La2IrAg (P21/m)

The starting structure is a guess, made by putting other elements into another crystal's structure, and relaxing or resizing it with learned potentials.

How was it computed?
We optimised the atoms and lattice with plane-wave r2SCAN in our DFT code, keeping the symmetry. For comparison we relaxed it with the hybrid HSE06 (our DFT code), PBEsol (our DFT code) and the machine-learned potential PET-OMat-S.

Computing times, on virtual CPUs of a shared Intel Xeon server
Method | k-points | One run
r2SCAN (our DFT code) | 7×9×5 | 3.1 min on 1 CPU
PBEsol (our DFT code) | 7×9×5 | 1.9 min on 1 CPU
r2SCAN+rVV10 (VASP) | 7×9×5 | not given
HSE06 (our DFT code) | 6×7×4 | 94 s on 6 CPUs
HISS (our DFT code) | 6×7×4 | 1.7 min on 6 CPUs
PET-OMat-S | n/a | under 1 s on 1 CPU
One run is the wall time to compute the 8-atom cell from scratch, at fixed geometry with those k-points, plus any analysis of its bands, orbitals and charges, which differs between methods.

HSE06 tends to make a metal's bands too wide and its moments too large, so a GGA is often nearer to measurement. The density of states is a broadened average over interpolated bands, and can be 20% or more from the value at the Fermi level itself.

Where are the atoms?
The crystal is monoclinic (P21/m). Its primitive cell in extended XYZ format, in Å:
8
Lattice="6.1661 0 -0.0514 0 4.4815 0 -3.0047 0 7.8129" pbc="T T T"
Ag 2.426 3.361 4.15
Ag 0.735 1.12 3.611
La 0.865 3.361 1.223
La 2.296 1.12 6.538
La -0.66 3.361 5.659
La 3.821 1.12 2.103
Ir 4.176 3.361 0.296
Ir -1.015 1.12 7.465

What is known of its stability?
At 0 K, r2SCAN finds no imaginary vibration at the zone centre.

What does the calculation predict?
Formation energy (eV/atom): r2SCAN gives −0.616, HSE06 gives −0.611, PBEsol gives −0.506, PET-OMat-S gives −0.584
Volume per atom (Å³): r2SCAN gives 26.90, HSE06 gives 27.14, PBEsol gives 25.64, PET-OMat-S gives 27.21
Bulk modulus (GPa): PBEsol gives 63, PET-OMat-S gives 51
Density of states within 0.4 eV of E_F (states/eV per atom): r2SCAN gives 0.70, HSE06 gives 0.58, PBEsol gives 0.72
Shear modulus (GPa): PBEsol gives 19, PET-OMat-S gives 16
Debye temperature from elasticity (K): PBEsol gives 162, PET-OMat-S gives 151

It has no band gap in r2SCAN. It has none in HSE06 or HISS either.